Relaxed structures from a DFT study of a free-standing (100) film of 6 cation layers cut from polar orthorhombic (Pca21) ZrO2; polar axis c, with 1 HF taken up on each face per 26 Å² cell

They can include metastable forms, forms that only their symmetry keeps from distorting, and reference structures, such as a clean host or a free molecule. Many lattices were held, and may come from another functional. Learned potentials proposed many of the starting structures, and made any amorphous part.

A film (2 F, 2 H, 24 O and 12 Zr atoms), relaxed in r2SCAN+rVV10:
40
Lattice="5.0622 0 0 0 5.0847 0 0 0 29.6" pbc="T T F"
H 0.949 1.107 7.009
F 2.851 4.888 6.983
O 2.223 2.329 7.164
O 0.271 0.468 7.332
Zr 1.382 3.828 8.107
Zr 3.589 1.317 8.267
O 4.676 3.079 8.72
O 2.311 0.046 9.442
O 2.376 2.588 9.71
O 4.724 0.546 10.069
Zr 3.732 3.857 10.67
Zr 1.337 1.267 11
O 0.336 3.097 11.51
O 2.72 5.081 12.049
O 2.7 2.541 12.299
O 0.332 0.543 12.756
Zr 1.348 3.806 13.318
Zr 3.705 1.267 13.64
O 4.717 3.087 14.183
O 2.339 5.083 14.679
O 2.339 2.541 14.921
O 4.717 0.545 15.418
Zr 3.706 3.81 15.961
Zr 1.349 1.264 16.282
O 0.333 3.086 16.845
O 2.701 0 17.301
O 2.722 2.539 17.551
O 0.338 0.555 18.091
Zr 1.339 3.81 18.601
Zr 3.734 1.316 18.931
O 4.726 3.089 19.532
O 2.379 0.047 19.891
O 2.314 2.589 20.158
O 4.679 0.538 20.88
Zr 3.592 3.861 21.333
Zr 1.385 1.287 21.494
O 0.275 3.012 22.269
O 2.227 4.873 22.437
F 2.855 2.347 22.617
H 0.952 3.651 22.591

A film (2 F, 2 H, 24 O and 12 Zr atoms), relaxed in r2SCAN+rVV10:
40
Lattice="5.0622 0 0 0 5.0847 0 0 0 29.8" pbc="T T F"
H 1.553 1.637 7.021
F 2.854 4.893 7.137
O 2.202 2.341 7.249
O 0.277 0.447 7.576
Zr 1.32 3.964 8.273
Zr 3.736 1.249 8.45
O 4.685 3.048 8.896
O 2.354 0.042 9.611
O 2.379 2.58 9.868
O 4.764 0.502 10.23
Zr 3.717 3.817 10.84
Zr 1.37 1.276 11.159
O 0.338 3.079 11.681
O 2.734 5.078 12.211
O 2.71 2.539 12.464
O 0.346 0.539 12.922
Zr 1.35 3.806 13.481
Zr 3.72 1.259 13.805
O 4.724 3.083 14.349
O 2.349 5.079 14.842
O 2.346 2.537 15.084
O 4.726 0.54 15.581
Zr 3.71 3.805 16.125
Zr 1.357 1.261 16.445
O 0.34 3.082 17.008
O 2.708 5.081 17.464
O 2.728 2.536 17.714
O 0.344 0.552 18.254
Zr 1.344 3.806 18.764
Zr 3.74 1.312 19.093
O 4.731 3.086 19.694
O 2.384 0.043 20.053
O 2.318 2.585 20.32
O 4.685 0.534 21.041
Zr 3.597 3.857 21.494
Zr 1.389 1.283 21.656
O 0.279 3.008 22.431
O 2.232 4.87 22.599
F 2.86 2.344 22.779
H 0.957 3.647 22.754

A film (2 F, 2 H, 24 O and 12 Zr atoms), relaxed in r2SCAN+rVV10:
40
Lattice="5.0622 0 0 0 5.0847 0 0 0 29.9" pbc="T T F"
H 1.548 1.642 7.002
F 2.848 4.898 7.118
O 2.197 2.346 7.231
O 0.271 0.451 7.556
Zr 1.314 3.97 8.254
Zr 3.731 1.253 8.432
O 4.68 3.051 8.877
O 2.35 0.045 9.593
O 2.375 2.582 9.851
O 4.76 0.504 10.211
Zr 3.714 3.82 10.822
Zr 1.365 1.278 11.143
O 0.333 3.08 11.665
O 2.73 5.08 12.194
O 2.706 2.54 12.45
O 0.341 0.539 12.905
Zr 1.348 3.809 13.468
Zr 3.715 1.259 13.789
O 4.724 3.081 14.336
O 2.347 5.078 14.829
O 2.347 2.536 15.072
O 4.724 0.539 15.564
Zr 3.716 3.801 16.111
Zr 1.349 1.266 16.433
O 0.343 3.082 16.995
O 2.708 5.083 17.451
O 2.733 2.537 17.706
O 0.335 0.538 18.236
Zr 1.368 3.821 18.758
Zr 3.717 1.278 19.078
O 4.763 3.047 19.689
O 2.379 0.04 20.049
O 2.353 2.587 20.307
O 4.684 0.51 21.023
Zr 3.735 3.796 21.468
Zr 1.318 1.428 21.647
O 0.276 2.994 22.344
O 2.202 4.889 22.669
F 2.853 2.356 22.782
H 1.553 4.185 22.898
